Relaxed surfaces of Ir (Fm-3m)

Miller indices refer to the conventional cell with roughly a = 3.8 Å. A slab's termination, or an adsorbate's site, needn't be the most stable one. Unless it was free, the lattice is the bulk crystal's, which may come from another functional.

A (111) slab with CO added as an adsorbate (CIr16O), relaxed in r2SCAN with the first 8 atoms held:
18
Lattice="5.4367 0 0 -2.7183 4.7083 0 0 0 20.9785" pbc="T T F"
Ir 0 0 5.967
Ir 2.718 0 5.967
Ir -1.359 2.354 5.967
Ir 1.359 2.354 5.967
Ir 0 1.569 8.142
Ir 2.718 1.569 8.142
Ir -1.359 3.924 8.142
Ir 1.359 3.924 8.142
Ir 1.356 0.783 10.339
Ir 4.08 0.783 10.339
Ir 0 3.139 10.33
Ir 2.718 3.142 10.339
Ir -1.354 2.357 12.5
Ir 1.354 2.357 12.5
Ir 0 4.703 12.5
Ir 0 0 12.748
C 5.436 0 14.578
O 2.717 4.707 15.725

A (111) slab with CO added as an adsorbate (CIr16O), relaxed in r2SCAN with the first 8 atoms held:
18
Lattice="5.4367 0 0 -2.7183 4.7083 0 0 0 20.9785" pbc="T T F"
Ir 0 0 5.967
Ir 2.718 0 5.967
Ir -1.359 2.354 5.967
Ir 1.359 2.354 5.967
Ir 0 1.569 8.142
Ir 2.718 1.569 8.142
Ir -1.359 3.924 8.142
Ir 1.359 3.924 8.142
Ir 1.36 0.797 10.317
Ir 4.078 0.785 10.34
Ir 0.011 3.133 10.317
Ir 2.708 3.133 10.317
Ir 1.36 2.354 12.478
Ir -1.359 2.389 12.581
Ir -2.688 4.691 12.581
Ir -0.029 4.691 12.582
C 4.077 0.784 13.957
O 4.079 0.785 15.138

A (111) slab (Ir16), relaxed in HSE06+D4 with the first 8 atoms held:
16
Lattice="5.4367 0 0 -2.7183 4.7083 0 0 0 20.9785" pbc="T T F"
Ir 0 0 5.967
Ir 2.718 0 5.967
Ir -1.359 2.354 5.967
Ir 1.359 2.354 5.967
Ir 0 1.569 8.142
Ir 2.718 1.569 8.142
Ir -1.359 3.924 8.142
Ir 1.359 3.924 8.142
Ir 1.359 0.785 10.278
Ir 4.078 0.785 10.278
Ir 0 3.139 10.278
Ir 2.718 3.139 10.278
Ir 0 0 12.432
Ir 2.718 0 12.432
Ir -1.359 2.354 12.432
Ir 1.359 2.354 12.432

A (111) slab with CO added as an adsorbate (CIr16O), relaxed in HSE06+D4 with the first 8 atoms held:
18
Lattice="5.4367 0 0 -2.7183 4.7083 0 0 0 20.9785" pbc="T T F"
Ir 0 0 5.967
Ir 2.718 0 5.967
Ir -1.359 2.354 5.967
Ir 1.359 2.354 5.967
Ir 0 1.569 8.142
Ir 2.718 1.569 8.142
Ir -1.359 3.924 8.142
Ir 1.359 3.924 8.142
Ir 1.354 0.782 10.28
Ir 4.083 0.782 10.281
Ir 0 3.139 10.274
Ir 2.718 3.145 10.28
Ir -1.357 2.356 12.435
Ir 1.356 2.355 12.435
Ir -0.001 4.706 12.435
Ir 0 0.001 12.636
C 0.02 0.012 14.463
O 0.04 0.023 15.602
